Relaxed structures: amorphous W61Cu15B14Hf10

A learned potential made each cell by melting and quenching, and DFT then relaxed it at 0 K.

A cell of the glass, with its volume free (B14Cu14Hf10W60), relaxed in r2SCAN:
98
Lattice="11.3185 0 0 0 11.3185 0 0 0 11.3185" pbc="T T T"
W 6.607 9.004 0.138
W 1.462 2.291 0.22
W 11.173 0.09 0.282
Cu 6.814 1.931 0.328
Cu 11.121 7.497 0.621
W 8.127 11.112 0.67
Cu 5.156 6.563 0.759
W 4.348 1.632 1.004
Hf 8.958 5.815 1.027
W 0.572 4.587 1.197
W 1.803 8.816 1.258
Hf 9.539 2.469 1.39
W 5.753 4.103 1.448
B 5.989 11.232 1.404
W 4.197 10.01 1.743
W 2.602 6.195 1.771
Cu 8.881 8.489 1.825
W 1.982 0.153 2.45
W 3.014 3.326 2.44
Cu 4.507 7.723 2.632
W 7.14 1.329 2.841
W 11.309 9.582 2.778
W 6.983 6.608 2.924
W 0.512 2.218 3.003
W 11.074 6.938 2.986
W 9.385 11.151 2.98
Hf 6.733 9.543 3.06
W 7.708 4.062 3.329
W 10.387 4.356 3.434
Cu 4.349 5.487 3.589
B 9.007 6.076 3.835
W 5.234 3.012 3.92
Hf 4.547 0.288 3.963
W 1.632 4.95 3.975
B 4.488 9.205 4.139
Hf 2.35 8.113 4.236
W 9.455 1.874 4.492
W 8.873 8.285 4.479
W 2.553 2.045 4.827
W 0.537 0.245 4.894
W 5.694 7.437 4.958
W 7.185 0.035 5.13
B 7.263 2.51 5.092
Cu 0.014 8.742 5.21
B 5.547 9.797 5.35
W 6.236 4.804 5.519
W 10.807 6.271 5.453
W 8.997 4.108 5.725
W 0.472 3.379 5.834
W 9.521 10.502 5.929
Cu 2.834 10.802 5.88
Hf 3.478 5.546 6.234
W 8.131 6.531 6.309
B 10.53 1.09 6.482
W 5.432 2.315 6.512
W 3.972 8.597 6.63
B 1.102 5.269 6.662
W 7.104 8.917 6.727
B 3.536 1.087 7.022
Cu 0.933 9.875 7.034
W 8.199 1.431 7.077
Cu 3.003 3.094 7.071
W 5.393 11.156 7.351
W 1.317 1.26 7.464
Cu 5.804 6.524 7.56
W 9.832 8.433 7.568
Hf 1.331 7.311 7.675
W 10.348 5.395 7.83
W 10.306 2.682 7.992
Hf 7.677 4.231 8.098
W 4.772 4.11 8.544
W 10.583 11.124 8.525
W 3.038 10.567 8.564
B 3.115 8.396 8.773
W 5.425 8.873 8.824
W 7.839 10.484 8.804
Hf 1.578 4.196 8.891
W 6.482 1.851 9.129
W 7.909 7.271 9.132
W 3.878 6.354 9.339
W 3.549 1.847 9.475
B 1.257 0.456 9.652
B 0.108 1.798 9.707
Cu 10.634 6.887 9.758
W 1.009 9.347 9.845
B 8.87 5.474 9.871
W 9.031 1.339 9.982
B 5.794 7.278 10.199
W 10.529 3.921 10.317
W 6.293 5.155 10.314
W 5.376 11.106 10.404
B 5.194 3.048 10.646
Cu 1.619 6.52 10.629
Hf 9.571 9.168 10.651
Cu 8.117 3.66 10.832
W 3.74 8.613 10.869
W 3.452 4.353 11.243
W 2.697 11.169 11.218

A cell of the glass, with its volume free (B14Cu16Hf10W62), relaxed in r2SCAN:
102
Lattice="11.4923 0 0 0 11.4923 0 0 0 11.4923" pbc="T T T"
Cu 3.581 5.858 0.213
W 9.725 3.955 0.447
Cu 11.014 8.637 0.604
W 6.441 8.785 0.584
W 5.221 4.132 0.767
W 7.724 6.316 0.804
W 0.243 1.422 0.851
W 1.021 4.581 0.924
Hf 1.729 7.492 0.927
W 4.731 1.555 1.239
B 7.527 4.136 1.175
B 10.918 10.745 1.265
W 9.242 0.966 1.62
W 4.414 10.127 1.56
W 6.87 11.311 1.632
W 10.287 6.36 1.691
W 8.931 9.536 1.663
W 4.903 7.178 1.836
W 2.476 2.451 2.282
Hf 1.835 10.82 2.257
W 6.875 2.595 2.674
W 11.105 3.259 2.724
W 6.248 5.189 2.997
B 1.614 4.195 3.059
W 7.731 7.559 3.069
W 8.839 4.634 3.204
W 3.5 5.366 3.223
W 0.141 8.623 3.153
B 0.867 1.287 3.353
W 3.035 8.263 3.384
B 7.636 0.873 3.464
W 10.731 11.107 3.534
W 0.82 6.086 3.561
W 5.755 9.218 3.739
B 9.484 8.854 3.751
B 3.644 10.362 3.827
W 4.55 2.959 3.949
W 5.416 0.345 3.959
W 8.057 10.472 4.125
W 9.387 1.969 4.257
W 2.867 0.844 4.538
W 9.942 6.808 4.606
B 7.683 6.064 4.695
W 5.376 6.85 5.018
Cu 10.671 4.169 5.19
W 1.595 9.978 5.225
W 6.718 4.099 5.344
Hf 1.83 3.612 5.391
W 2.693 6.78 5.446
B 0.526 7.678 5.429
Cu 0.236 1.049 5.494
W 7.171 1.531 5.575
W 10.517 9.375 5.678
B 0.381 5.859 5.784
W 4.146 9.45 5.919
Hf 7.783 8.222 6.004
Cu 6.392 10.643 6.338
W 4.349 4.655 6.414
Cu 8.946 11.314 6.421
W 8.776 5.297 6.531
W 4.681 1.536 6.596
W 2.413 0.416 7.159
Hf 9.474 2.424 7.216
W 10.562 7.257 7.262
W 1.723 8.464 7.362
Cu 6.397 6.008 7.542
Cu 0.62 2.187 7.633
Cu 2.396 5.714 7.638
W 4.304 7.504 7.678
W 6.322 3.328 7.815
W 0.046 4.762 7.8
Hf 11.188 11.033 7.855
Cu 9.167 9.364 8.21
W 2.99 3.089 8.304
W 4.503 10.669 8.329
Hf 7.444 0.461 8.614
B 0.722 6.735 8.616
Cu 8.351 6.929 8.586
Hf 6.523 8.915 8.955
W 9.32 4.553 9.072
Cu 1.998 10.31 9.139
B 7.906 2.728 9.273
W 4.506 4.932 9.255
W 0.058 8.627 9.559
Cu 0.628 0.891 9.756
W 5.08 2.261 9.822
W 0.313 3.387 10.034
W 1.875 5.492 10.028
W 9.63 1.786 10.31
W 7.053 4.61 10.348
Cu 5.778 6.84 10.448
Hf 3.8 8.724 10.405
W 10.869 6.253 10.467
W 9.982 10.645 10.642
W 8.912 8.158 10.675
W 5.692 11.134 10.659
Hf 2.934 0.585 10.879
B 7.797 10.091 10.871
B 8.121 0.243 11.099
Cu 2.948 3.282 11.138
Cu 1.051 10.299 11.317
W 7.17 2.163 11.468

A cell of the glass, with its volume free (B14Cu14Hf10W60), relaxed in r2SCAN:
98
Lattice="11.3341 0 0 0 11.3341 0 0 0 11.3341" pbc="T T T"
B 5.952 8.702 0.072
W 10.873 0.431 0.158
B 1.502 1.448 0.206
W 10.208 4.545 0.155
Cu 2.145 9.051 0.463
W 10.751 9.042 0.605
W 4.424 10.286 0.561
B 0.876 7.263 0.69
W 7.98 8.078 0.727
Hf 7.356 4.869 0.927
Hf 6.31 1.467 1.083
W 8.627 10.92 1.146
W 3.546 1.64 1.252
W 9.131 2.42 1.259
Hf 3.989 4.481 1.262
Cu 2.844 6.869 1.302
W 10.096 6.707 1.595
W 0.858 2.916 1.66
W 5.422 7.178 1.867
W 1.671 11.148 1.892
W 6.417 9.631 2.221
B 10.847 10.534 2.192
W 0.951 5.473 2.53
W 0.932 8.47 2.711
W 3.631 8.84 2.839
W 10.496 1.154 3.086
W 9.783 4.455 3.086
W 7.847 6.444 3.122
Hf 9.221 9.127 3.231
W 4.423 11.306 3.202
W 7.451 3.357 3.422
Cu 5.476 5.019 3.405
W 7.702 0.707 3.532
W 5.073 2.335 3.823
W 2.921 4.01 3.797
W 2.224 1.427 3.916
B 2.436 10.44 4.03
Cu 0.43 3.359 4.348
W 2.701 6.797 4.271
W 0.143 10.31 4.414
W 10.993 7.315 4.698
Hf 5.779 7.288 4.784
B 1.121 5.364 4.922
B 5.704 0.282 5.036
Cu 9.48 2.632 5.026
B 4.177 5.563 5.115
W 4.411 9.642 5.316
Cu 8.353 7.498 5.363
Hf 7.343 9.961 5.41
W 7.906 4.791 5.623
Cu 1.993 8.885 5.553
B 9.809 9.125 5.62
W 7.143 1.735 5.849
W 9.725 0.15 5.884
W 5.408 4.052 5.9
B 2.683 5.191 6.016
Cu 2.301 3.135 6.1
W 10.525 4.909 6.143
W 1.497 0.259 6.195
W 4.221 1.402 6.368
W 1.085 6.752 6.871
W 0.007 2.586 6.996
Hf 3.915 7.084 7.121
W 0.027 9.271 7.236
B 9.063 9.543 7.19
W 5.644 10.897 7.449
W 9.564 7.189 7.488
W 8.951 2.767 7.645
B 8.783 5.088 7.735
W 3.214 10.08 7.778
W 7.024 8.492 7.864
W 8.039 0.073 8.027
W 4.085 3.651 8.136
Hf 6.475 5.52 8.168
W 2.176 1.652 8.308
W 6.434 2.387 8.269
B 1.277 10.87 8.328
W 1.703 4.683 8.354
W 10.693 0.526 8.521
Cu 10.477 4.757 8.826
W 4.83 8.996 9.457
W 4.669 0.901 9.614
Hf 2.333 7.675 9.64
Hf 9.22 9.517 9.665
Cu 8.152 3.977 9.769
Cu 0.508 9.729 9.786
Cu 3.812 5.518 9.936
W 8.602 6.521 9.896
W 11.057 7.175 9.856
W 0.1 2.656 10.028
B 7.001 8.259 10.024
W 8.508 1.374 10.258
W 2.482 11.233 10.315
W 2.753 3.029 10.457
W 5.563 3.419 10.452
Cu 6.786 10.609 10.507
Cu 5.848 6.558 10.691
W 1.287 5.224 11.098

A cell of the glass, with its volume free (B14Cu16Hf10W62), relaxed in r2SCAN:
102
Lattice="11.4881 0 0 0 11.4881 0 0 0 11.4881" pbc="T T T"
W 7.817 7.502 0.324
W 8.497 0.612 0.373
W 0.675 2.191 0.426
W 9.585 3.054 0.519
B 2.747 1.605 0.702
W 10.198 6.261 1.035
W 3.349 6.369 1.039
W 2.862 9.04 1.227
W 7.418 4.983 1.338
W 5.495 9.785 1.337
W 0.816 4.626 1.525
B 6.694 0.132 1.615
W 10.681 0.158 1.633
Cu 4.576 3.662 1.603
W 6.903 2.292 1.949
B 9.618 8.125 1.91
W 0.196 9.071 1.858
W 8.06 9.705 1.922
B 5.228 5.457 1.955
W 1.785 0.041 2.088
W 4.419 0.87 2.086
B 9.161 1.9 2.408
Cu 2.467 2.697 2.576
Cu 1.456 6.973 2.632
W 5.734 7.466 2.613
W 9.367 4.201 2.831
B 3.383 7.727 3.011
W 8.233 6.964 3.251
W 3.531 5.404 3.54
Cu 6.282 0.106 3.63
Hf 11.311 2.164 3.639
W 4.069 9.929 3.567
W 8.843 0.077 3.709
W 6.434 4.787 3.801
W 9.958 9.32 3.89
Cu 0.697 4.747 3.973
W 1.472 9.292 4.123
W 4.896 2.633 4.154
Hf 10.94 6.879 4.23
W 7.008 9.131 4.279
W 7.948 2.438 4.361
W 2.317 0.706 4.603
B 4.544 0.392 4.714
W 2.401 3.372 5.115
W 4.097 7.708 5.097
Hf 9.045 4.838 5.36
W 11.393 11.157 5.457
B 9.249 0.955 5.64
W 6.487 6.586 5.771
Cu 8.794 7.65 5.776
B 10.988 8.924 5.882
W 2.136 6.084 6.03
Hf 6.719 0.396 6.22
W 4.5 4.923 6.164
Cu 0.599 2.014 6.329
W 8.849 10.134 6.264
W 4.364 1.849 6.53
Hf 3.689 10.326 6.455
B 8.55 2.261 6.592
W 6.73 3.575 6.578
W 0.1 4.526 6.586
Cu 6.229 9.082 6.573
Cu 1.572 8.637 6.859
W 10.881 7.052 7.199
W 10.026 0.931 7.672
W 2.529 3.48 7.736
W 8.478 5.73 7.736
W 4.289 7.83 7.766
Hf 1.555 0.3 8.008
B 3.465 5.526 8.115
Hf 10.88 9.774 8.248
W 9.154 3.221 8.622
B 10.555 5.086 8.563
W 5.87 5.955 8.566
Hf 7.847 8.266 8.631
W 6.894 1.714 8.652
W 1.259 5.875 8.735
W 5.735 10.158 8.732
W 4.285 0.783 8.82
B 7.123 4.112 8.77
W 0.253 2.921 8.919
W 4.913 3.616 8.901
Cu 8.403 11.017 9.084
B 0.693 8.064 9.189
W 2.615 9.256 9.362
W 10.251 7.078 9.742
Cu 3.405 6.646 9.909
Cu 2.326 1.772 10.038
Cu 10.663 0.606 10.2
W 8.393 5.326 10.329
W 5.117 8.39 10.607
Hf 2.63 4.252 10.741
W 11.175 4.675 10.678
W 7.012 3.109 10.826
Cu 7.347 9.763 10.831
W 6.037 0.364 10.998
Cu 0.962 10.521 11.12
W 3.531 11.122 11.09
Cu 4.466 2.296 11.198
W 5.54 5.738 11.183
W 1.15 7.193 11.244
Hf 9.958 9.461 11.188

A cell of the glass, with its volume free (B14Cu14Hf10W60), relaxed in r2SCAN:
98
Lattice="11.3469 0 0 0 11.3469 0 0 0 11.3469" pbc="T T T"
Cu 2.018 0.938 0.025
W 1.066 3.542 0.008
B 7.029 3.673 0.109
W 3.373 8.398 0.423
Hf 8.27 10.723 0.582
B 4.462 10.593 0.857
W 11.262 10.737 0.855
W 0.855 7.969 1.035
W 5.002 3.957 1.092
W 9.2 4.072 1.052
W 2.608 5.456 1.169
Hf 8.803 6.972 1.206
B 2.808 3.1 1.541
B 11.035 3.023 1.608
B 5.969 11.156 1.603
W 7.043 2.11 1.755
W 5.169 6.835 1.826
W 2.279 10.31 1.836
W 4.037 1.209 1.955
Cu 9.853 9.101 1.966
W 11.23 5.458 2.07
Cu 7.165 8.862 2.23
W 9.531 1.435 2.322
W 1.084 1.507 2.287
B 1.284 3.767 2.318
W 6.969 4.94 2.628
B 8.535 3.46 3.007
Hf 4.742 9.532 3.022
W 2.703 7.422 3.094
Cu 5.402 3.048 3.587
W 0.054 7.64 3.638
Cu 4.261 5.281 3.716
W 11.24 10.706 3.742
Hf 6.8 0.356 3.845
W 10.704 3.291 3.822
Cu 1.704 5.214 3.89
W 2.697 2.947 4.002
W 2.481 0.123 4.14
W 9.128 5.556 4.121
Cu 6.746 7.134 4.073
B 4.376 1.3 4.207
Hf 8.915 8.882 4.3
B 0.727 1.535 4.685
W 7.958 2.82 4.97
W 2.191 9.168 5.031
W 9.761 1.005 5.144
B 11.192 9.25 5.456
Cu 0.059 5.037 5.6
Cu 6.799 9.384 5.555
W 4.72 10.886 5.661
W 5.348 2.199 5.941
Hf 6.137 4.994 5.86
Hf 4.734 7.875 5.859
Hf 2.085 6.704 6.08
W 10.315 7.293 6.113
W 2.735 1.566 6.218
Cu 0.103 2.677 6.426
W 7.262 0.389 6.549
W 0.506 11.337 6.49
W 9.179 4.485 6.775
W 7.806 7.239 6.755
W 9.307 10.081 6.809
Cu 1.944 4.151 6.871
W 2.937 10.333 7.469
Cu 4.006 5.769 7.689
W 0.569 8.934 7.725
W 7.106 2.828 7.756
Cu 3.936 3.322 7.877
W 9.573 1.709 7.973
B 7.389 5.161 7.958
W 5.594 9.507 8.04
B 9.79 8.351 8.121
W 4.813 0.977 8.217
W 0.292 6.355 8.195
W 6.079 6.902 8.695
Hf 1.571 1.619 8.803
W 9.112 6.405 8.945
W 11.018 3.854 8.96
W 3.336 8.087 8.961
W 7.234 11.296 9.104
W 8.006 8.793 9.32
W 10.072 10.848 9.253
W 2.292 4.822 9.402
W 5.75 4.148 9.538
W 8.545 4.108 9.713
B 1.142 7.951 9.895
W 1.252 10.201 9.972
W 3.775 10.83 10.059
W 10.31 8.539 10.52
W 3.629 2.84 10.578
W 4.346 6.111 10.572
W 8.263 1.81 10.659
B 2.15 6.761 10.654
W 11.317 5.983 10.829
W 10.781 1.605 10.942
W 5.631 1.035 11.086
Hf 5.89 8.907 11.082
Cu 6.869 5.809 11.295

A cell of the glass, with its volume free (B14Cu16Hf10W62), relaxed in r2SCAN:
102
Lattice="11.4576 0 0 0 11.4576 0 0 0 11.4576" pbc="T T T"
W 4.997 2.474 0.124
W 7.553 5.654 0.621
W 0.417 3.516 0.741
B 5.3 6.316 0.795
W 2.448 9.262 0.847
W 7.185 1.167 0.889
Hf 9.702 10.83 0.935
W 9.456 2.524 1.049
Cu 11.153 8.618 0.996
W 4.934 10.963 1.128
W 0.712 0.701 1.153
W 5.697 8.461 1.237
W 2.712 2.336 1.725
Cu 3.442 6.771 1.682
W 4.531 4.457 1.991
Cu 7.162 3.592 2.069
Hf 10.122 6.005 2.057
W 8.393 8.311 2.168
W 1.741 4.884 2.483
Cu 2.856 11.319 2.542
W 7.027 10.688 2.601
W 1.275 7.573 2.726
W 5.207 1.865 2.836
W 6.356 6.461 2.866
Cu 0.751 10.226 3.003
Cu 10.788 3.599 3.123
W 9.921 1.036 3.28
Hf 3.815 8.797 3.378
W 1.064 1.579 3.717
W 10.658 8.389 3.874
B 3.28 1.303 4.026
Cu 8.475 4.488 4.075
Cu 3.324 3.333 4.166
Cu 6.453 8.839 4.231
W 8.939 10.205 4.199
W 7.563 1.746 4.281
W 5.803 4.216 4.256
W 4.923 11.159 4.276
W 3.327 5.997 4.359
B 1.08 6.287 4.481
Cu 10.664 5.605 4.721
Cu 1.129 4.065 4.824
Hf 8.449 7.212 4.994
W 2.486 10.974 5.277
W 11.309 11.194 5.363
W 5.642 6.635 5.458
W 1.692 8.327 5.483
B 9.244 0.576 5.606
Hf 10.228 2.893 5.582
Hf 5.059 1.948 5.924
W 6.901 10.931 5.928
Hf 4.568 9.083 6.335
Hf 1.764 2.003 6.505
W 4.011 4.568 6.524
W 6.937 4.373 6.63
B 3.354 6.761 6.621
W 1.175 5.71 6.732
W 10.841 8.099 6.789
B 6.873 8.335 6.778
W 7.931 1.685 6.988
W 9.425 5.481 6.961
B 7.374 6.549 7.045
W 9.12 10.061 6.981
B 2.614 9.819 7.209
B 2.167 3.944 7.643
W 3.981 0.231 7.743
W 10.486 1.058 7.706
B 6.25 0.545 7.838
W 0.634 10.329 7.768
Hf 5.291 7.017 8.221
W 2.01 7.857 8.25
B 5.252 4.62 8.347
W 8.47 7.86 8.441
W 6.457 9.829 8.505
W 9.213 3.356 8.577
W 6.13 2.651 8.764
W 2.982 5.52 8.897
W 10.808 6.078 8.895
Cu 1.486 1.006 8.99
W 3.518 2.747 9.057
W 7.598 5.37 9.123
W 3.561 9.726 9.347
W 0.815 3.76 9.351
W 9.619 10.33 9.493
Cu 11.275 8.449 9.617
W 8.262 1.012 9.927
W 5.576 0.367 10.08
W 10.847 1.546 10.445
Cu 6.598 7.456 10.432
B 1.829 8.576 10.351
W 5.297 4.964 10.5
B 5.379 9.264 10.519
Cu 0.717 10.473 10.526
B 1.751 2.241 10.841
W 3.852 7.44 10.761
Cu 7.455 3.357 10.885
W 9.864 4.588 10.854
W 3.013 0.37 11.007
W 9.212 7.436 11.03
W 7.512 9.774 11.095
Hf 0.919 6.447 11.243
W 2.805 4.34 11.338
